Fr4Mg2Se3S (Cm)

Fr4Mg2Se3S was modelled from Fr2MgS2 (Ibam; itself a constructed crystal) by replacing 75% of the S by Se in an ordered pattern.

VASP relaxed the cell in HSE06, with PBE PAW potentials (Mg, S, Se, Fr_sv), a 450 eV cutoff, Gaussian smearing of 0.02 eV, 25% exact exchange screened at 0.2 1/Å, and energies, forces and stresses corrected to twice the k-points along each axis by r2SCAN's change. A copy was also relaxed with r2SCAN (VASP) and the machine-learned potential PET-MAD-S 1.6.

Computing times, on virtual CPUs of a shared Intel Xeon server
Method | k-points | One run
HSE06 (VASP) | 3×3×3 | 10 min on 16 CPUs
r2SCAN (VASP) | 5×5×5 | 6.7 min on 8 CPUs
MS-PBEl (VASP) | 5×5×5 | 4.1 min on 12 CPUs
LC-ωPBE (VASP) | 3×3×3 | 7.8 min on 16 CPUs
PET-MAD-S 1.6 | n/a | under 1 s on 1 CPU
One run is the wall time to compute the 10-atom cell from scratch, at fixed geometry with those k-points, plus any analysis of its bands, orbitals and charges, which differs between methods. Semilocal runs correct the energies, forces and stresses of HSE06 (VASP) for a coarse k-mesh, and a single run's time leaves them out.

The formation energy's elemental references include the S8 molecule. The HSE06 k-mesh is coarse, which can put its gap about 0.05 eV off.

Band gap (eV): HSE06 gives 2.82, r2SCAN gives 2.47
Formation energy (eV/atom): HSE06 gives −1.324, r2SCAN gives −1.439, PET-MAD-S 1.6 gives −1.397
Volume per atom (Å³): HSE06 gives 38.27, r2SCAN gives 38.14, PET-MAD-S 1.6 gives 37.74
Harmonic-mean electron mass (m_e): r2SCAN gives 0.238

In HSE06 the gap is indirect; the conduction edge is mainly Fr s and Se s. LC-ωPBE typically makes a semiconductor's gap 4.5 eV too wide. The hybrid LC-ωPBE in the program VASP disagrees on the band gap, giving 7.45 eV.

At 0 K, PET-MAD-S 1.6 finds almost no stiffness against one strain.

The crystal is monoclinic (Cm). Its primitive cell in POSCAR format:
Fr4Mg2Se3S
1.0
-3.9849 7.344 3.3925
3.9849 -7.344 3.3925
3.7592 7.2257 -3.3925
Mg S Se Fr
2 1 3 4
Direct
0.7481 0.7488 0.0063
0.2574 0.2581 0.0063
0.5913 0.6759 0.2671
0.4045 0.3167 0.7212
0.9054 0.1741 0.0796
0.0985 0.8309 0.9294
0.8438 0.6644 0.5081
0.1501 0.339 0.4891
0.6454 0.1573 0.8027
0.3554 0.8347 0.1901